Relaxed structures from a DFT study of HCHO adsorbed on bare CoSi2(111), ending in a Si-Co-Si trilayer

They can include metastable forms and reference structures, such as a clean host or a free molecule. Learned potentials proposed many of the starting structures, and made any amorphous part.

A slab (CCo27H2OSi54), relaxed in r2SCAN+rVV10 with the first 27 atoms held:
85
Lattice="11.2586 0 0 -5.6293 9.7502 0 0 0 25" pbc="T T F"
Si 0 0 5
Si 3.753 0 5
Si 7.506 0 5
Si -1.876 3.25 5
Si 1.876 3.25 5
Si 5.629 3.25 5
Si -3.753 6.5 5
Si 0 6.5 5
Si 3.753 6.5 5
Co 0 2.167 5.766
Co 3.753 2.167 5.766
Co 7.506 2.167 5.766
Co -1.876 5.417 5.766
Co 1.876 5.417 5.766
Co 5.629 5.417 5.766
Co -3.753 8.667 5.766
Co 0 8.667 5.766
Co 3.753 8.667 5.766
Si 1.876 1.083 6.532
Si 5.629 1.083 6.532
Si 9.382 1.083 6.532
Si 0 4.333 6.532
Si 3.753 4.333 6.532
Si 7.506 4.333 6.532
Si -1.876 7.583 6.532
Si 1.876 7.583 6.532
Si 5.629 7.583 6.532
Si -0.003 2.167 8.033
Si 3.743 2.175 8.046
Si 7.516 2.153 8.039
Si -1.861 5.414 8.039
Si 1.873 5.42 8.034
Si 5.62 5.421 8.043
Si -3.767 8.67 8.046
Si 0.02 8.655 8.041
Si 3.747 8.666 8.034
Co 1.866 1.088 8.847
Co 5.633 1.074 8.832
Co 9.387 1.078 8.841
Co 0.005 4.33 8.84
Co 7.511 4.329 8.839
Co -1.867 7.584 8.832
Co 1.892 7.574 8.847
Co 3.745 4.352 8.872
Co 5.608 7.578 8.873
Si 5.63 3.246 9.541
Si -3.75 6.5 9.537
Si 3.747 0.003 9.604
Si 11.254 0.003 9.648
Si -1.864 3.241 9.621
Si 1.87 3.25 9.647
Si 0.012 6.497 9.629
Si 1.884 9.74 9.63
Si 3.746 6.502 9.704
Si 5.633 1.049 11.118
Si 1.862 1.09 11.138
Si 9.384 1.088 11.125
Si -0.006 4.327 11.123
Si 7.533 4.316 11.138
Si -1.846 7.598 11.117
Si 1.9 7.568 11.142
Si 3.734 4.357 11.173
Si 5.595 7.584 11.175
Co 5.624 3.233 11.798
Co -3.74 6.512 11.794
Co -1.874 3.247 11.925
Co 0.003 6.513 11.928
Co -1.873 9.748 11.896
Co 1.867 9.738 11.929
Co 1.87 3.259 11.957
Co 5.617 9.748 11.958
Co 3.747 6.497 12.137
Si 3.743 2.147 12.521
Si 7.506 2.149 12.534
Si -1.864 5.423 12.532
Si 5.682 5.389 12.527
Si -3.742 8.683 12.52
Si -0.005 2.167 12.613
Si 1.806 5.402 12.575
Si -0.015 8.674 12.594
Si 3.731 8.727 12.58
C 4.306 6.131 14.123
O 5.583 5.443 14.174
H 3.567 5.498 14.62
H 4.406 7.071 14.667

A slab (CCo27H2OSi54), relaxed in r2SCAN+rVV10 with the first 27 atoms held:
85
Lattice="11.2586 0 0 -5.6293 9.7502 0 0 0 25" pbc="T T F"
Si 0 0 5
Si 3.753 0 5
Si 7.506 0 5
Si -1.876 3.25 5
Si 1.876 3.25 5
Si 5.629 3.25 5
Si -3.753 6.5 5
Si 0 6.5 5
Si 3.753 6.5 5
Co 0 2.167 5.766
Co 3.753 2.167 5.766
Co 7.506 2.167 5.766
Co -1.876 5.417 5.766
Co 1.876 5.417 5.766
Co 5.629 5.417 5.766
Co -3.753 8.667 5.766
Co 0 8.667 5.766
Co 3.753 8.667 5.766
Si 1.876 1.083 6.532
Si 5.629 1.083 6.532
Si 9.382 1.083 6.532
Si 0 4.333 6.532
Si 3.753 4.333 6.532
Si 7.506 4.333 6.532
Si -1.876 7.583 6.532
Si 1.876 7.583 6.532
Si 5.629 7.583 6.532
Si 7.507 2.16 8.017
Si -1.874 5.394 8.031
Si 1.879 5.41 8.038
Si 5.631 5.394 8.031
Si 0.017 8.668 8.036
Si 3.741 8.669 8.036
Si -0.005 2.171 8.052
Si 3.76 2.171 8.052
Si -3.751 8.675 8.051
Co 5.658 1.083 8.832
Co 9.357 1.083 8.832
Co 7.508 4.309 8.813
Co -1.863 7.564 8.832
Co 1.879 7.576 8.828
Co 5.62 7.563 8.832
Co -0.007 4.344 8.852
Co 3.765 4.343 8.851
Co 1.878 1.09 8.967
Si 7.508 6.486 9.511
Si -1.837 9.734 9.545
Si 5.594 9.734 9.546
Si 5.636 3.243 9.634
Si 9.38 3.243 9.633
Si 1.879 3.29 9.611
Si 0.02 6.505 9.641
Si 3.738 6.504 9.64
Si 1.878 9.727 9.641
Si 5.615 1.068 11.114
Si 9.401 1.068 11.115
Si 0.017 4.327 11.14
Si 3.742 4.327 11.139
Si 7.51 4.282 11.084
Si -1.878 7.6 11.139
Si 1.881 7.579 11.091
Si 5.636 7.6 11.139
Co 0.196 0.085 11.809
Co 3.559 0.086 11.809
Co 7.508 6.436 11.772
Co 1.879 3.101 11.917
Co 5.673 3.254 11.944
Co 9.344 3.254 11.942
Co 0.02 6.526 11.946
Co 3.738 6.524 11.945
Co 1.877 9.715 11.946
Si 3.888 2.22 12.548
Si 1.878 5.308 12.544
Si -1.871 5.421 12.525
Si 5.626 5.42 12.525
Si -0.147 8.756 12.522
Si 3.897 8.754 12.522
Si 7.507 2.13 12.594
Si -0.132 2.219 12.55
Si -3.752 8.43 12.705
Si 1.878 1.113 13.161
O -3.753 8.539 14.377
C 1.877 0.159 14.827
H 0.982 0.34 15.427
H 2.772 0.34 15.426

A slab (CCo27H2OSi54), relaxed in rev-vdW-DF2 with the first 27 atoms held:
85
Lattice="11.3464 0 0 -5.6732 9.8263 0 0 0 25.195" pbc="T T F"
Si 0 0 5.039
Si 3.782 0 5.039
Si 7.564 0 5.039
Si -1.891 3.275 5.039
Si 1.891 3.275 5.039
Si 5.673 3.275 5.039
Si -3.782 6.551 5.039
Si 0 6.551 5.039
Si 3.782 6.551 5.039
Co 0 2.184 5.811
Co 3.782 2.184 5.811
Co 7.565 2.184 5.811
Co -1.891 5.459 5.811
Co 1.891 5.459 5.811
Co 5.673 5.459 5.811
Co -3.782 8.735 5.811
Co 0 8.735 5.811
Co 3.782 8.735 5.811
Si 1.891 1.091 6.583
Si 5.673 1.091 6.583
Si 9.455 1.091 6.583
Si 0 4.367 6.583
Si 3.782 4.367 6.583
Si 7.564 4.367 6.583
Si -1.891 7.642 6.583
Si 1.891 7.642 6.583
Si 5.673 7.642 6.583
Si 0.01 2.192 8.108
Si 3.794 2.187 8.102
Si 7.559 2.189 8.099
Si 5.665 5.449 8.095
Si -1.891 5.454 8.108
Si 1.911 5.459 8.105
Si -3.778 8.724 8.103
Si 0.006 8.73 8.1
Si 3.784 8.739 8.102
Co 1.9 1.093 8.919
Co 5.684 1.091 8.914
Co 9.453 1.107 8.919
Co 0.021 4.372 8.922
Co 3.791 4.357 8.93
Co 7.547 4.367 8.907
Co -1.884 7.64 8.916
Co 1.903 7.642 8.915
Co 5.67 7.626 8.906
Si 5.67 9.82 9.649
Si 3.795 -0.001 9.716
Si -1.89 3.3 9.699
Si 1.895 3.271 9.725
Si 5.677 3.263 9.749
Si -3.779 6.549 9.716
Si 3.783 6.536 9.737
Si 0.015 6.555 9.728
Si 1.898 9.824 9.72
Si 1.933 1.072 11.235
Si 5.664 1.063 11.21
Si 9.473 1.132 11.225
Si -0.007 4.367 11.248
Si 7.526 4.377 11.201
Si 5.676 7.614 11.217
Si -1.875 7.656 11.218
Si 1.916 7.652 11.228
Si 3.797 4.321 11.251
Co -5.654 9.806 11.926
Co 7.602 0.026 12.04
Co 1.858 3.241 12.043
Co -1.926 3.397 11.992
Co 7.553 6.539 12.037
Co 0.045 6.563 12.046
Co -1.874 9.817 12.04
Co 5.735 3.237 12.092
Co 3.79 6.517 12.053
Si -0.034 2.135 12.741
Si 3.787 2.189 12.736
Si 1.909 5.441 12.72
Si 5.666 5.447 12.737
Si -1.865 5.604 12.677
Si -3.781 8.726 12.701
Si 0.035 8.743 12.725
Si 3.801 8.706 12.672
Si 7.542 2.098 12.87
O 8.808 2.815 13.858
C -1.26 2.273 14.31
H 9.934 1.282 14.765
H -0.872 2.982 15.058

A slab (CCo27H2OSi54), relaxed in vdW-DF2 with the first 27 atoms held:
85
Lattice="11.6053 0 0 -5.8027 10.0505 0 0 0 25.77" pbc="T T F"
Si 0 0 5.154
Si 3.869 0 5.154
Si 7.737 0 5.154
Si -1.934 3.35 5.154
Si 1.934 3.35 5.154
Si 5.802 3.35 5.154
Si -3.869 6.7 5.154
Si 0 6.7 5.154
Si 3.869 6.7 5.154
Co 0 2.234 5.944
Co 3.869 2.234 5.944
Co 7.737 2.234 5.944
Co -1.934 5.584 5.944
Co 1.934 5.584 5.944
Co 5.802 5.584 5.944
Co -3.869 8.934 5.944
Co 0 8.934 5.944
Co 3.869 8.934 5.944
Si 1.934 1.116 6.733
Si 5.802 1.116 6.733
Si 9.671 1.116 6.733
Si 0 4.466 6.733
Si 3.869 4.466 6.733
Si 7.737 4.466 6.733
Si -1.934 7.817 6.733
Si 1.934 7.817 6.733
Si 5.802 7.817 6.733
Si 0.019 2.241 8.293
Si 3.888 2.234 8.278
Si 7.735 2.24 8.273
Si -1.939 5.573 8.289
Si 1.971 5.591 8.289
Si 5.783 5.578 8.267
Si -3.866 8.918 8.281
Si 0.009 8.927 8.279
Si 3.879 8.942 8.28
Co 1.951 1.114 9.124
Co 5.822 1.114 9.124
Co 9.67 1.133 9.126
Co 0.034 4.479 9.124
Co 7.7 4.471 9.105
Co -1.928 7.808 9.127
Co 1.955 7.825 9.13
Co 5.798 7.799 9.116
Co 3.882 4.45 9.15
Si -1.933 3.382 9.901
Si 5.799 10.048 9.882
Si 7.752 0.002 9.985
Si 1.936 3.341 9.967
Si 5.807 3.33 10.014
Si 0.024 6.709 9.968
Si 3.872 6.683 9.985
Si 7.735 6.697 9.961
Si -1.913 10.047 9.953
Si 7.672 4.488 11.45
Si 2.001 1.075 11.497
Si 5.801 1.075 11.467
Si 9.706 1.162 11.493
Si 3.89 4.396 11.537
Si -0.004 4.473 11.519
Si -1.913 7.822 11.488
Si 1.976 7.842 11.505
Si 5.808 7.785 11.488
Co -1.981 3.504 12.204
Co -5.77 10.026 12.205
Co 1.887 3.294 12.335
Co 3.878 6.648 12.348
Co 0.066 6.717 12.333
Co 7.727 6.683 12.331
Co -1.897 10.03 12.32
Co 7.802 0.046 12.364
Co 5.892 3.291 12.42
Si 1.953 5.549 13.048
Si -1.89 5.763 13.008
Si -3.859 8.927 13.028
Si 3.897 8.888 13.007
Si -0.065 2.177 13.05
Si 3.868 2.235 13.068
Si 5.798 5.566 13.069
Si 0.057 8.945 13.052
Si 7.682 2.106 13.342
O 9.019 2.881 14.179
C -1.271 2.345 14.642
H 10.18 1.379 15.127
H -0.896 3.07 15.364

A slab (CCo27H2OSi54), relaxed in RPBE with the first 27 atoms held:
85
Lattice="11.4353 0 0 -5.7177 9.9033 0 0 0 25.3925" pbc="T T F"
Si 0 0 5.079
Si 3.812 0 5.079
Si 7.624 0 5.079
Si -1.905 3.301 5.079
Si 1.905 3.301 5.079
Si 5.717 3.301 5.079
Si -3.812 6.602 5.079
Si 0 6.602 5.079
Si 3.812 6.602 5.079
Co 0 2.201 5.856
Co 3.812 2.201 5.856
Co 7.624 2.201 5.856
Co -1.906 5.502 5.856
Co 1.905 5.502 5.856
Co 5.717 5.502 5.856
Co -3.812 8.803 5.856
Co 0 8.803 5.856
Co 3.812 8.803 5.856
Si 1.905 1.1 6.635
Si 5.717 1.1 6.635
Si 9.529 1.1 6.635
Si 0 4.401 6.635
Si 3.812 4.401 6.635
Si 7.624 4.401 6.635
Si -1.906 7.702 6.635
Si 1.905 7.702 6.635
Si 5.717 7.702 6.635
Si 0.009 2.208 8.17
Si 3.823 2.203 8.165
Si 7.617 2.207 8.162
Si -1.905 5.496 8.171
Si 1.926 5.498 8.169
Si 5.71 5.49 8.159
Si -3.807 8.795 8.166
Si 0.006 8.8 8.163
Si 3.813 8.808 8.166
Co 1.914 1.103 8.991
Co 5.727 1.101 8.984
Co 9.526 1.117 8.987
Co 0.02 4.403 8.993
Co 3.823 4.389 9
Co 7.607 4.401 8.976
Co -1.899 7.702 8.983
Co 1.917 7.7 8.98
Co 5.715 7.687 8.973
Si 5.714 9.896 9.712
Si 3.825 0.001 9.787
Si -1.906 3.325 9.775
Si 1.911 3.297 9.797
Si 5.724 3.288 9.824
Si -3.808 6.601 9.781
Si 0.014 6.605 9.792
Si 3.812 6.587 9.799
Si 1.912 9.9 9.783
Si 1.948 1.082 11.327
Si 5.71 1.072 11.3
Si 9.544 1.141 11.308
Si -0.005 4.398 11.335
Si 3.83 4.352 11.338
Si 7.588 4.412 11.287
Si -1.889 7.719 11.301
Si 1.93 7.706 11.309
Si 5.72 7.674 11.3
Co -5.702 9.886 12.008
Co 7.659 0.02 12.119
Co 1.874 3.265 12.137
Co -1.942 3.42 12.089
Co 0.042 6.613 12.128
Co 3.821 6.566 12.132
Co 7.612 6.593 12.119
Co -1.89 9.895 12.131
Co 5.786 3.259 12.19
Si -1.883 5.641 12.73
Si 3.828 8.772 12.726
Si -0.044 2.157 12.822
Si 3.821 2.207 12.809
Si 1.924 5.487 12.781
Si 5.712 5.489 12.802
Si -3.812 8.794 12.763
Si 0.035 8.809 12.79
Si 7.633 2.118 12.933
O 8.88 2.81 13.995
C -1.254 2.277 14.424
H 10.05 1.285 14.88
H -0.863 2.987 15.166
